Relaxed point defects in La3Cu3Sb4 (I-43d)

Each is one defect in a periodic cell, named by the atoms that it adds and removes. Nearby atoms may have rearranged, and its site needn't be the most stable one. Unless it was free, the lattice is the bulk crystal's, which may come from another functional.

La in place of one Sb atom (Cu18La19Sb23, charge +3, atomic moments summing to 0.5 μB), loosely relaxed in r2SCAN:
60
Lattice="0 0 -9.8878 0 9.8878 0 14.8317 4.9439 -4.9439" pbc="T T T"
Sb 14.104 9.009 -14.06
La 14.816 12.328 -13.58
Sb 11.561 13.111 -13.119
La 8.63 4.936 -12.365
Cu 13.486 4.951 -12.303
La 11.058 9.892 -12.346
Sb 11.539 6.644 -11.558
Sb 8.173 8.192 -11.578
La 4.986 7.391 -11.155
Cu 9.86 12.362 -11.122
La 14.669 7.476 -10.83
Sb 5.741 4.153 -10.689
Sb 14.042 10.678 -10.67
Sb 4.031 10.658 -10.608
La 2.558 4.035 -10.045
Cu 7.452 6.165 -9.873
Cu 2.517 8.564 -9.885
Cu 12.288 8.711 -9.868
La 7.392 11.095 -9.892
La 12.313 13.561 -9.856
Sb 9.09 4.155 -9.111
Sb 10.616 10.686 -9.101
La 1.18 1.207 -8.745
Cu 4.881 2.455 -8.697
Cu 14.827 12.352 -8.67
La 9.88 7.413 -8.63
Sb 3.248 6.629 -8.184
Sb 6.68 8.137 -8.196
Sb 13.099 6.653 -8.146
Cu 1.193 4.864 -7.44
La 6.19 4.903 -7.445
Cu 11.109 4.94 -7.419
Cu 8.646 9.869 -7.392
La 13.556 9.932 -7.435
La 4.02 9.739 -7.349
Sb 3.13 3.129 -6.751
Sb 6.672 11.588 -6.662
Sb 13.167 13.173 -6.587
Cu 4.998 7.333 -6.159
La 9.896 12.355 -6.173
Sb 0.76 9.17 -5.846
Sb 9.12 5.704 -5.716
Sb 10.649 9.105 -5.699
Cu 2.481 1.182 -5.023
Cu 7.441 3.692 -4.967
La 2.46 6.149 -4.978
La 12.301 6.173 -4.924
La 7.425 8.64 -4.926
Cu 12.356 11.1 -4.932
Sb 5.719 5.678 -4.214
Sb 4.152 9.067 -4.165
La 4.95 2.447 -3.756
Cu 9.892 7.403 -3.691
Sb 1.729 3.241 -3.285
Sb 8.162 11.573 -3.25
Cu 3.761 4.961 -2.568
La 1.22 9.895 -2.529
Cu 6.136 9.89 -2.49
Sb 1.699 6.699 -1.763
Cu 0.027 2.545 -1.328

La in place of one Sb atom (Cu18La19Sb23, charge +1, atomic moments summing to 0.5 μB), loosely relaxed in r2SCAN:
60
Lattice="0 0 -9.8878 0 9.8878 0 14.8317 4.9439 -4.9439" pbc="T T T"
Sb 14.083 9.052 -14.097
La 14.795 12.371 -13.554
Sb 11.561 13.132 -13.091
La 8.659 4.942 -12.368
Cu 13.563 4.999 -12.37
La 11.069 9.891 -12.353
Sb 11.518 6.638 -11.55
Sb 8.177 8.2 -11.583
La 4.99 7.385 -11.154
Cu 9.864 12.361 -11.115
La 14.653 7.437 -10.88
Sb 5.737 4.148 -10.687
Sb 14.035 10.678 -10.666
Sb 4.063 10.646 -10.619
La 2.491 3.968 -10.078
Cu 7.452 6.162 -9.871
Cu 2.519 8.564 -9.882
Cu 12.293 8.707 -9.865
La 7.386 11.089 -9.89
La 12.333 13.582 -9.866
Sb 9.083 4.148 -9.098
Sb 10.611 10.688 -9.099
La 1.197 1.204 -8.784
Cu 4.876 2.458 -8.697
La 9.889 7.41 -8.642
Sb 3.242 6.618 -8.182
Sb 6.67 8.134 -8.184
Sb 13.107 6.673 -8.147
Cu 1.176 4.867 -7.451
La 6.18 4.902 -7.444
Cu 11.125 4.947 -7.41
Cu 8.645 9.871 -7.389
La 13.558 9.92 -7.424
La 3.982 9.751 -7.338
Sb 3.136 3.147 -6.752
Sb 6.666 11.585 -6.659
Sb 13.161 13.16 -6.59
Cu 4.982 7.334 -6.152
La 9.894 12.366 -6.164
Sb 0.743 9.136 -5.808
Sb 9.131 5.714 -5.715
Sb 10.651 9.115 -5.703
Cu 2.468 1.192 -5.018
Cu 7.435 3.699 -4.964
La 2.441 6.138 -4.972
La 12.395 6.172 -4.913
La 7.428 8.639 -4.924
Cu 12.345 11.125 -4.926
Sb 5.719 5.679 -4.21
Sb 4.154 9.069 -4.156
La 4.925 2.445 -3.761
Cu 0.002 7.408 -3.708
Cu 9.917 7.4 -3.714
Sb 1.692 3.276 -3.307
Sb 8.152 11.578 -3.245
Cu 3.755 4.955 -2.561
La 1.219 9.904 -2.529
Cu 6.137 9.887 -2.486
Sb 1.712 6.681 -1.748
Cu 0.058 2.45 -1.284

La in place of one Sb atom (Cu18La19Sb23, charge +5, atomic moments summing to 0.4 μB), loosely relaxed in r2SCAN:
60
Lattice="0 0 -9.8878 0 9.8878 0 14.8317 4.9439 -4.9439" pbc="T T T"
Sb 14.1 8.991 -14.073
La 14.779 12.26 -13.562
Sb 11.556 13.115 -13.128
La 8.621 4.936 -12.375
Cu 13.473 4.935 -12.291
La 11.056 9.894 -12.339
Sb 11.586 6.666 -11.607
Sb 8.18 8.186 -11.572
La 5.017 7.392 -11.169
Cu 9.863 12.36 -11.12
La 14.684 7.487 -10.784
Sb 5.733 4.161 -10.686
Sb 14.032 10.67 -10.661
Sb 3.988 10.666 -10.591
La 2.565 4.055 -10.05
Cu 7.452 6.166 -9.879
Cu 2.577 8.507 -9.903
Cu 12.28 8.703 -9.862
La 7.389 11.085 -9.891
La 12.322 13.55 -9.837
Sb 9.112 4.175 -9.141
Sb 10.617 10.68 -9.095
La 1.198 1.258 -8.732
Cu 4.881 2.46 -8.699
Cu 14.813 12.332 -8.677
La 9.876 7.409 -8.605
Sb 6.678 8.132 -8.197
Sb 3.212 6.638 -8.148
Sb 13.096 6.639 -8.13
Cu 1.178 4.85 -7.431
La 6.212 4.913 -7.441
Cu 11.108 4.926 -7.421
Cu 8.639 9.866 -7.392
La 13.556 9.915 -7.417
La 4.058 9.761 -7.329
Sb 3.125 3.142 -6.76
Sb 6.68 11.609 -6.677
Sb 13.176 13.17 -6.576
Cu 4.989 7.337 -6.154
La 9.899 12.351 -6.182
Sb 0.781 9.193 -5.885
Sb 9.114 5.699 -5.714
Sb 10.639 9.102 -5.688
Cu 2.499 1.2 -5.033
Cu 7.44 3.688 -4.969
La 2.459 6.156 -4.972
La 12.263 6.174 -4.962
La 7.42 8.639 -4.921
Cu 12.335 11.095 -4.929
Sb 5.722 5.684 -4.217
Sb 4.145 9.073 -4.16
La 4.952 2.455 -3.752
Cu 9.878 7.408 -3.686
Sb 1.736 3.254 -3.268
Sb 8.157 11.591 -3.236
Cu 3.761 4.966 -2.576
La 1.222 9.896 -2.578
Cu 6.145 9.884 -2.504
Sb 1.672 6.705 -1.764
Cu 0.036 2.526 -1.345

La in place of one Sb atom (Cu18La19Sb23, charge -1, atomic moments summing to 0.5 μB), loosely relaxed in r2SCAN:
60
Lattice="0 0 -9.8878 0 9.8878 0 14.8317 4.9439 -4.9439" pbc="T T T"
Sb 14.083 9.058 -14.095
Sb 11.564 13.13 -13.09
La 8.643 4.948 -12.366
Cu 13.533 4.998 -12.359
La 11.079 9.896 -12.357
Sb 8.191 8.207 -11.586
Sb 11.512 6.646 -11.544
La 4.974 7.387 -11.159
Cu 9.867 12.364 -11.116
La 14.661 7.441 -10.894
Sb 5.752 4.139 -10.691
Sb 14.03 10.691 -10.664
Sb 4.079 10.626 -10.643
La 2.496 3.96 -10.069
Cu 7.441 6.17 -9.884
Cu 2.456 8.607 -9.852
Cu 12.292 8.712 -9.856
La 7.372 11.1 -9.896
La 12.333 13.585 -9.854
Sb 9.078 4.151 -9.102
Sb 10.605 10.686 -9.098
La 1.16 1.193 -8.731
Cu 4.86 2.445 -8.697
La 9.886 7.408 -8.644
La 0.02 7.463 -8.619
Sb 3.281 6.594 -8.201
Sb 13.107 6.682 -8.153
Sb 6.666 8.134 -8.181
Cu 1.181 4.865 -7.452
La 6.156 4.892 -7.448
Cu 11.122 4.949 -7.409
La 3.91 9.715 -7.402
Cu 8.647 9.868 -7.391
La 13.577 9.929 -7.422
Sb 3.148 3.145 -6.728
Sb 6.663 11.574 -6.66
Sb 13.166 13.165 -6.587
Cu 4.985 7.328 -6.156
La 9.905 12.363 -6.155
Sb 0.739 9.134 -5.807
Sb 9.121 5.714 -5.715
Sb 10.666 9.118 -5.709
Cu 2.462 1.176 -5.024
Cu 7.426 3.698 -4.967
La 2.441 6.143 -4.984
La 12.399 6.179 -4.919
La 7.428 8.636 -4.932
Cu 12.37 11.138 -4.927
Sb 5.725 5.675 -4.211
Sb 4.158 9.061 -4.174
La 4.921 2.428 -3.748
Cu 0.006 7.428 -3.7
Cu 9.918 7.4 -3.716
Sb 1.695 3.266 -3.301
Sb 8.165 11.584 -3.262
Cu 3.749 4.961 -2.564
La 1.253 9.889 -2.458
Cu 6.156 9.888 -2.493
Sb 1.73 6.681 -1.751
Cu 0.062 2.443 -1.282

La in place of one Cu atom (Cu17La19Sb24, charge +2), loosely relaxed in r2SCAN:
60
Lattice="0 0 -9.8878 0 9.8878 0 14.8317 4.9439 -4.9439" pbc="T T T"
Sb 14.072 9.101 -14.053
Sb 11.6 13.156 -13.155
Cu 13.634 4.923 -12.366
La 8.628 4.952 -12.365
La 11.223 9.884 -12.357
Sb 11.626 6.619 -11.585
Sb 8.177 8.193 -11.544
La 4.892 7.403 -11.159
Cu 9.912 12.413 -11.219
Sb 5.684 4.161 -10.679
Sb 4.145 10.652 -10.685
Sb 14.09 10.663 -10.678
La 7.332 11.266 -10.067
La 2.443 3.712 -9.889
Cu 7.401 6.099 -9.926
Cu 12.455 8.638 -9.922
Cu 2.487 8.655 -9.888
La 12.403 13.616 -9.913
Sb 10.797 10.771 -9.29
Sb 0.78 0.775 -9.126
Sb 9.092 4.115 -9.113
La 9.975 7.264 -8.801
Cu 4.892 2.469 -8.679
La 0.027 7.406 -8.65
Sb 6.498 8.026 -8.299
Sb 3.213 6.639 -8.193
Sb 13.152 6.645 -8.19
Cu 1.224 4.935 -7.42
La 6.044 4.94 -7.42
Cu 11.144 4.945 -7.431
La 3.668 9.887 -7.416
La 8.641 9.915 -7.446
La 13.597 9.892 -7.424
Sb 13.159 13.137 -6.652
Sb 3.211 3.258 -6.648
Sb 6.494 11.766 -6.556
La 0.029 2.463 -6.198
Cu 4.903 7.419 -6.164
La 9.982 12.514 -6.046
Sb 9.113 5.763 -5.736
Sb 0.79 9.109 -5.719
Sb 10.795 9.009 -5.556
La 2.459 6.17 -4.952
Cu 2.478 1.254 -4.924
Cu 7.423 3.797 -4.916
La 12.406 6.14 -4.929
Cu 12.44 11.133 -4.922
La 7.354 8.5 -4.796
Sb 5.684 5.73 -4.157
Sb 4.137 9.126 -4.174
La 4.896 2.496 -3.679
Cu 0.031 7.4 -3.715
Cu 9.925 7.359 -3.634
Sb 1.663 3.254 -3.25
Sb 8.187 11.587 -3.313
Cu 3.668 4.935 -2.464
La 1.216 9.886 -2.471
Cu 6.151 9.895 -2.507
Sb 1.688 6.639 -1.702
Cu 0.014 2.492 -1.24

La in place of one Cu atom (Cu17La19Sb24, charge +1, atomic moments summing to 0.5 μB), loosely relaxed in r2SCAN:
60
Lattice="0 0 -9.8878 0 9.8878 0 14.8317 4.9439 -4.9439" pbc="T T T"
Sb 14.08 9.108 -14.055
Sb 11.608 13.149 -13.146
La 8.633 4.948 -12.368
Cu 13.632 4.926 -12.374
La 11.227 9.882 -12.359
Sb 11.631 6.618 -11.592
Sb 8.175 8.188 -11.575
La 4.898 7.405 -11.174
Cu 9.922 12.414 -11.196
Sb 5.678 4.161 -10.688
Sb 4.162 10.652 -10.682
Sb 14.091 10.662 -10.677
La 7.366 11.229 -9.988
La 2.446 3.712 -9.89
Cu 7.396 6.103 -9.939
Cu 12.451 8.634 -9.927
Cu 2.492 8.655 -9.891
La 12.401 13.62 -9.907
Sb 10.82 10.761 -9.278
Sb 0.784 0.777 -9.123
Sb 9.086 4.132 -9.112
La 9.935 7.327 -8.804
Cu 4.898 2.48 -8.683
La 0.028 7.409 -8.647
Sb 6.476 8.019 -8.302
Sb 3.207 6.635 -8.191
Sb 13.136 6.648 -8.19
Cu 1.224 4.934 -7.416
La 6.044 4.948 -7.426
Cu 11.113 4.947 -7.433
La 3.684 9.892 -7.419
La 8.654 9.907 -7.432
La 13.578 9.891 -7.422
Sb 13.137 13.133 -6.65
Sb 3.21 3.262 -6.646
Sb 6.487 11.769 -6.575
La 0.024 2.461 -6.195
Cu 4.899 7.415 -6.163
La 9.947 12.452 -6.052
Sb 9.106 5.751 -5.735
Sb 0.792 9.107 -5.72
Sb 10.822 9.018 -5.549
Cu 2.485 1.251 -4.928
Cu 7.415 3.788 -4.912
La 12.396 6.144 -4.939
La 2.457 6.167 -4.945
La 7.383 8.531 -4.859
Cu 12.441 11.136 -4.914
Sb 5.674 5.731 -4.16
Sb 4.154 9.129 -4.176
La 4.907 2.495 -3.67
Cu 0.027 7.398 -3.71
Cu 9.927 7.358 -3.642
Sb 1.659 3.25 -3.254
Sb 8.194 11.589 -3.28
Cu 3.663 4.933 -2.467
La 1.215 9.884 -2.473
Cu 6.173 9.905 -2.505
Sb 1.681 6.636 -1.7
Cu 0.013 2.492 -1.241

Cu in place of one Sb atom (Cu19La18Sb23, charge +2), relaxed in r2SCAN:
60
Lattice="0 0 -9.8878 0 9.8878 0 14.8317 4.9439 -4.9439" pbc="T T T"
Sb 14.104 9.075 -14.059
Sb 11.586 13.119 -13.138
La 8.627 4.946 -12.362
La 11.089 9.891 -12.352
Cu 13.564 4.939 -12.336
Sb 11.608 6.663 -11.61
Sb 8.182 8.191 -11.575
La 4.965 7.413 -11.12
La 14.804 7.419 -11.059
Cu 9.891 12.364 -11.122
Sb 5.709 4.172 -10.654
Sb 14.08 10.662 -10.663
Sb 4.083 10.673 -10.622
La 2.475 3.787 -9.915
Cu 7.436 6.178 -9.861
Cu 2.501 8.655 -9.889
Cu 12.369 8.671 -9.903
La 7.411 11.103 -9.872
La 12.355 13.579 -9.861
Cu 0.63 0.646 -9.241
Sb 9.119 4.181 -9.126
Sb 10.653 10.667 -9.111
Cu 4.957 2.468 -8.667
La 0.006 7.432 -8.631
La 9.892 7.428 -8.637
Sb 13.139 6.647 -8.182
Sb 3.216 6.662 -8.17
Sb 6.648 8.173 -8.17
Cu 1.217 4.944 -7.409
La 6.17 4.931 -7.412
Cu 11.128 4.943 -7.424
La 3.786 9.861 -7.404
Cu 8.653 9.872 -7.39
La 13.618 9.912 -7.431
Sb 3.167 3.18 -6.709
Sb 6.663 11.595 -6.656
Sb 13.16 13.146 -6.609
Cu 4.964 7.417 -6.161
Cu 14.828 7.448 -6.179
La 9.903 12.353 -6.164
Sb 0.785 9.163 -5.785
Sb 9.13 5.707 -5.71
Sb 10.661 9.108 -5.693
Cu 7.443 3.712 -4.959
Cu 2.492 1.234 -4.937
La 2.482 6.171 -4.948
La 12.353 6.172 -4.948
La 7.413 8.664 -4.928
Cu 12.385 11.095 -4.933
Sb 5.702 5.715 -4.179
Sb 4.147 9.118 -4.169
La 4.946 2.482 -3.731
Cu 0.018 7.41 -3.717
Cu 9.911 7.404 -3.705
Sb 1.71 3.224 -3.229
Sb 8.167 11.601 -3.236
Cu 3.715 4.938 -2.475
La 1.235 9.896 -2.479
Cu 6.147 9.903 -2.482
Sb 1.706 6.67 -1.703

Cu in place of one Sb atom (Cu19La18Sb23, charge -2), loosely relaxed in r2SCAN:
60
Lattice="0 0 -9.8878 0 9.8878 0 14.8317 4.9439 -4.9439" pbc="T T T"
Sb 14.068 9.115 -14.053
Sb 11.58 13.168 -13.096
La 8.686 4.957 -12.359
Cu 13.644 5.002 -12.386
La 11.134 9.9 -12.356
Sb 11.575 6.656 -11.552
Sb 8.187 8.204 -11.58
La 4.949 7.42 -11.121
La 14.785 7.388 -11.128
Cu 9.915 12.374 -11.108
Sb 5.727 4.158 -10.659
Sb 4.156 10.647 -10.657
Sb 14.069 10.681 -10.657
La 2.424 3.693 -9.942
Cu 7.437 6.179 -9.863
Cu 2.442 8.693 -9.858
Cu 12.383 8.691 -9.893
La 7.409 11.134 -9.883
La 12.388 13.608 -9.865
Cu 0.638 0.622 -9.243
Sb 9.106 4.176 -9.096
Sb 10.654 10.685 -9.103
Cu 4.939 2.449 -8.651
La 9.906 7.429 -8.653
La 0.038 7.54 -8.606
Sb 3.265 6.617 -8.194
Sb 13.143 6.688 -8.198
Sb 6.639 8.184 -8.174
La 3.648 9.822 -7.453
Cu 1.212 4.949 -7.436
La 6.154 4.931 -7.416
Cu 11.165 4.973 -7.409
Cu 8.658 9.884 -7.392
La 13.605 9.906 -7.391
Sb 3.173 3.177 -6.695
Sb 6.654 11.585 -6.641
Sb 13.162 13.17 -6.587
Cu 4.965 7.424 -6.161
La 9.914 12.385 -6.17
Sb 9.156 5.73 -5.719
Sb 0.765 9.142 -5.711
Sb 10.685 9.137 -5.707
Cu 7.449 3.719 -4.956
Cu 2.471 1.226 -4.926
La 2.46 6.187 -4.948
La 12.496 6.215 -4.906
La 7.442 8.648 -4.938
Cu 12.402 11.177 -4.897
Sb 5.716 5.712 -4.175
Sb 4.166 9.114 -4.168
La 4.937 2.461 -3.714
Cu 0.036 7.432 -3.658
Cu 9.937 7.411 -3.716
Sb 1.685 3.275 -3.269
Sb 8.203 11.595 -3.25
Cu 3.72 4.937 -2.475
Cu 6.193 9.916 -2.483
La 1.255 9.922 -2.35
Sb 1.739 6.636 -1.689
Cu 0.062 2.434 -1.177

Cu in place of one Sb atom (Cu19La18Sb23, charge +1, atomic moments summing to 0.5 μB), relaxed in r2SCAN:
60
Lattice="0 0 -9.8878 0 9.8878 0 14.8317 4.9439 -4.9439" pbc="T T T"
Sb 14.08 9.074 -14.063
Sb 11.582 13.136 -13.139
La 8.639 4.947 -12.36
Cu 13.594 4.939 -12.352
La 11.104 9.899 -12.353
Sb 11.603 6.655 -11.601
Sb 8.184 8.194 -11.576
La 4.963 7.408 -11.129
La 14.806 7.415 -11.059
Cu 9.896 12.367 -11.12
Sb 5.707 4.169 -10.656
Sb 14.069 10.665 -10.669
Sb 4.087 10.661 -10.622
La 2.452 3.762 -9.931
Cu 7.437 6.179 -9.862
Cu 2.494 8.642 -9.877
Cu 12.369 8.668 -9.903
La 7.404 11.107 -9.874
La 12.364 13.584 -9.867
Cu 0.646 0.637 -9.285
Sb 9.114 4.178 -9.118
Sb 10.653 10.678 -9.105
Cu 4.945 2.466 -8.667
La 0.018 7.425 -8.618
La 9.893 7.428 -8.63
Sb 3.23 6.644 -8.172
Sb 13.135 6.663 -8.185
Sb 6.641 8.178 -8.175
Cu 1.215 4.929 -7.414
La 6.17 4.933 -7.418
Cu 11.137 4.949 -7.423
La 3.746 9.853 -7.412
Cu 8.647 9.879 -7.39
La 13.611 9.906 -7.426
Sb 3.171 3.177 -6.706
Sb 6.649 11.591 -6.653
Sb 13.159 13.147 -6.604
Cu 4.966 7.419 -6.164
La 9.899 12.366 -6.169
Sb 0.777 9.152 -5.757
Sb 9.137 5.716 -5.709
Sb 10.66 9.121 -5.695
Cu 7.441 3.714 -4.958
La 2.474 6.182 -4.95
Cu 2.484 1.23 -4.926
La 12.399 6.186 -4.94
La 7.418 8.655 -4.933
Cu 12.388 11.114 -4.93
Sb 5.705 5.716 -4.179
Sb 4.15 9.113 -4.169
La 4.938 2.482 -3.733
Cu 0.022 7.411 -3.706
Cu 9.923 7.404 -3.704
Sb 1.695 3.247 -3.246
Sb 8.171 11.599 -3.237
Cu 3.712 4.942 -2.478
Cu 6.151 9.906 -2.486
La 1.225 9.903 -2.448
Sb 1.706 6.657 -1.697
Cu 0.014 2.487 -1.226

Cu in place of one Sb atom (Cu19La18Sb23, charge -1, atomic moments summing to 0.5 μB), relaxed in r2SCAN:
60
Lattice="0 0 -9.8878 0 9.8878 0 14.8317 4.9439 -4.9439" pbc="T T T"
Sb 14.072 9.101 -14.063
Sb 11.581 13.165 -13.115
La 8.67 4.957 -12.359
Cu 13.63 4.974 -12.369
La 11.133 9.907 -12.354
Sb 11.587 6.661 -11.572
Sb 8.19 8.207 -11.574
La 4.957 7.415 -11.127
La 14.797 7.406 -11.094
Cu 9.914 12.375 -11.11
Sb 5.72 4.165 -10.657
Sb 14.071 10.676 -10.658
Sb 4.139 10.655 -10.637
La 2.433 3.712 -9.937
Cu 7.441 6.181 -9.864
Cu 2.466 8.676 -9.86
Cu 12.381 8.683 -9.895
La 7.412 11.127 -9.876
La 12.385 13.602 -9.862
Cu 0.646 0.62 -9.271
Sb 9.115 4.18 -9.103
Sb 10.658 10.688 -9.1
Cu 4.944 2.461 -8.653
La 9.902 7.432 -8.641
La 0.04 7.481 -8.603
Sb 3.258 6.625 -8.187
Sb 13.146 6.686 -8.187
Sb 6.641 8.185 -8.176
Cu 1.216 4.936 -7.424
La 6.168 4.935 -7.416
Cu 11.16 4.971 -7.411
La 3.681 9.841 -7.434
Cu 8.655 9.887 -7.39
La 13.611 9.91 -7.401
Sb 3.178 3.182 -6.697
Sb 6.652 11.589 -6.643
Sb 13.163 13.167 -6.588
Cu 4.968 7.423 -6.164
La 9.91 12.384 -6.173
Sb 9.151 5.734 -5.711
Sb 0.771 9.144 -5.723
Sb 10.677 9.142 -5.701
Cu 7.451 3.719 -4.954
Cu 2.475 1.231 -4.922
La 2.466 6.189 -4.948
La 12.471 6.215 -4.912
La 7.435 8.655 -4.934
Cu 12.398 11.163 -4.908
Sb 5.715 5.715 -4.176
Sb 4.164 9.117 -4.172
La 4.939 2.474 -3.726
Cu 0.037 7.427 -3.666
Cu 9.936 7.415 -3.709
Sb 1.681 3.27 -3.259
Sb 8.195 11.599 -3.239
Cu 3.718 4.938 -2.476
Cu 6.178 9.915 -2.485
La 1.242 9.918 -2.382
Sb 1.73 6.642 -1.687
Cu 0.057 2.442 -1.181

Cu in place of one La atom (Cu19La17Sb24, charge -2), relaxed in r2SCAN:
60
Lattice="0 0 -9.8878 0 9.8878 0 14.8317 4.9439 -4.9439" pbc="T T T"
Sb 14.047 9.123 -14.066
Sb 11.571 13.128 -13.136
La 8.613 4.942 -12.361
Cu 13.592 4.927 -12.365
La 11.106 9.88 -12.361
Sb 11.596 6.629 -11.591
Sb 8.17 8.186 -11.598
La 4.908 7.43 -11.091
Cu 9.895 12.363 -11.128
Sb 14.066 10.648 -10.67
Sb 5.721 4.165 -10.637
Sb 4.19 10.657 -10.638
La 2.501 3.677 -9.865
Cu 7.432 6.173 -9.859
Cu 12.391 8.64 -9.907
La 7.386 11.145 -9.87
La 12.357 13.577 -9.881
Cu 2.633 8.901 -9.502
Sb 0.729 0.814 -9.118
Sb 9.093 4.164 -9.111
Sb 10.646 10.663 -9.118
La 0.044 7.439 -8.677
La 9.896 7.412 -8.675
Cu 4.849 2.168 -8.484
Sb 13.138 6.635 -8.194
Sb 3.243 6.698 -8.167
Sb 6.663 8.188 -8.223
Cu 1.232 4.944 -7.43
La 6.092 4.944 -7.407
Cu 11.115 4.947 -7.424
Cu 8.646 9.864 -7.399
La 13.59 9.886 -7.425
Cu 3.74 9.995 -7.328
Sb 3.239 3.177 -6.672
Sb 6.678 11.58 -6.621
Sb 13.13 13.132 -6.636
Cu 4.832 7.739 -6.368
La 0.032 2.448 -6.174
La 9.893 12.362 -6.169
Sb 9.112 5.714 -5.722
Sb 0.739 9.069 -5.713
Sb 10.66 9.106 -5.717
Cu 2.572 1.052 -5.231
Cu 7.443 3.713 -4.956
La 2.503 6.197 -4.965
La 12.359 6.185 -4.952
La 7.384 8.621 -4.962
Cu 12.389 11.121 -4.932
Sb 5.705 5.708 -4.184
Sb 4.158 9.119 -4.223
La 4.918 2.455 -3.746
Cu 0.022 7.392 -3.704
Cu 9.901 7.402 -3.713
Sb 1.695 3.22 -3.247
Sb 8.188 11.584 -3.246
Cu 3.705 4.93 -2.466
La 1.294 9.87 -2.459
Cu 6.167 9.903 -2.498
Sb 1.7 6.631 -1.706
Cu 0.016 2.495 -1.243

One Cu vacancy (Cu35La36Sb48, charge -1), relaxed in r2SCAN:
119
Lattice="-9.8878 0 9.8878 -9.8878 0 -9.8878 -4.9439 -14.8317 -4.9439" pbc="T T T"
Sb -14.062 -14.062 -14.056
Cu -13.603 -9.882 -12.36
Sb -11.605 -11.575 -11.596
La -14.831 -12.355 -11.113
Cu -12.36 -13.59 -9.89
La -12.359 -8.644 -9.891
Sb -9.123 -9.11 -9.112
Sb -10.668 -5.706 -9.112
La -9.887 -12.351 -8.66
La -9.888 -2.468 -8.653
Cu -14.835 -7.415 -8.648
Sb -16.533 -13.131 -8.159
Sb -13.129 -11.573 -8.191
Cu -18.516 -14.814 -7.38
La -13.578 -14.824 -7.421
La -16.075 -9.885 -7.413
Cu -11.122 -9.88 -7.416
La -13.61 -4.938 -7.415
Cu -8.658 -4.94 -7.415
Cu -11.122 0 -7.413
Sb -13.133 -8.193 -6.644
Sb -6.651 -6.651 -6.642
Sb -16.54 -6.634 -6.642
Cu -14.832 -12.349 -6.186
La -9.888 -7.416 -6.171
Cu -14.825 -2.462 -6.175
Sb -20.528 -14.052 -5.702
Sb -10.637 -14.062 -5.735
Sb -18.997 -10.674 -5.708
Sb -9.112 -10.662 -5.715
Sb -10.666 -4.166 -5.715
Sb -9.118 -0.775 -5.713
La -7.405 -13.594 -4.958
La -12.354 -11.14 -4.945
Cu -17.307 -8.654 -4.941
Cu -7.417 -8.652 -4.939
Cu -12.359 -6.183 -4.95
La -17.291 -3.69 -4.938
La -7.413 -3.7 -4.942
La -12.356 -1.232 -4.925
La -17.246 -13.66 -4.821
Sb -14.018 -14.042 -4.215
Sb -15.603 -10.668 -4.171
Sb -5.719 -10.652 -4.168
Sb -14.058 -4.18 -4.164
Sb -5.693 -0.765 -4.188
Sb -15.579 -0.756 -4.148
Cu -19.777 -12.357 -3.705
Cu -9.883 -12.369 -3.707
La -14.829 -7.428 -3.696
La -4.943 -7.404 -3.709
Cu -9.884 -2.473 -3.7
Sb -21.481 -8.175 -3.249
Sb -11.593 -8.19 -3.24
Sb -18.074 -6.636 -3.245
Sb -8.186 -6.637 -3.24
La -21.013 -14.829 -2.473
La -18.567 -9.881 -2.469
Cu -13.603 -9.924 -2.462
La -8.665 -9.89 -2.47
Cu -16.063 -4.956 -2.468
La -11.122 -4.941 -2.468
Cu -6.179 -4.937 -2.47
Cu -3.686 -0.003 -2.504
Sb -18.114 -13.092 -1.68
Sb -8.18 -13.138 -1.7
Sb -11.602 -11.604 -1.695
Sb -18.068 -3.26 -1.696
Sb -8.189 -3.243 -1.687
Sb -11.584 -1.703 -1.678
La -14.879 -12.483 -1.305
Cu -19.776 -7.4 -1.236
Cu -9.888 -7.407 -1.23
La -14.829 -2.476 -1.22
La -4.935 -2.464 -1.248
Sb -15.597 -9.142 -0.781
Sb -5.726 -9.101 -0.774
Sb -14.061 -5.734 -0.772
Sb -4.177 -5.715 -0.766
Cu -12.355 -13.599 0.005
Cu -17.301 -11.107 -0.006
Cu -7.414 -11.126 -0.005
La -12.357 -8.661 0
La -17.305 -6.181 0.008
La -7.427 -6.159 0.012
Cu -12.358 -3.723 0.001
Cu -2.474 -3.695 0
Cu -17.301 -1.238 -0.003
Cu -7.406 -1.232 -0.012
Sb -9.121 -9.118 0.774
Sb -10.654 -5.682 0.784
Cu -14.829 -7.435 1.237
La -9.876 -12.361 1.256
La -9.935 -2.346 1.309
Sb -16.526 -13.122 1.678
Sb -13.132 -11.589 1.687
Sb -16.546 -3.247 1.709
Sb -6.659 -3.221 1.698
Sb -13.165 -1.737 1.678
Sb -3.24 -1.689 1.701
La -16.064 -9.893 2.469
Cu -11.12 -9.893 2.475
La -13.625 -4.949 2.465
Cu -8.666 -4.904 2.467
La -6.174 0.001 2.473
Sb -13.123 -8.194 3.246
Cu -14.825 -12.36 3.704
La -9.884 -7.406 3.707
Cu -14.829 -2.471 3.707
Sb -10.66 -4.148 4.173
Sb -9.075 -0.795 4.214
La -12.307 -1.161 4.823
La -12.363 -11.123 4.946
Cu -12.359 -6.166 4.933
Sb -14.057 -4.16 5.711
Cu -9.886 -2.48 6.188
La -11.131 -4.934 7.412
La -8.634 -0.007 7.421
Sb -11.591 -1.69 8.157
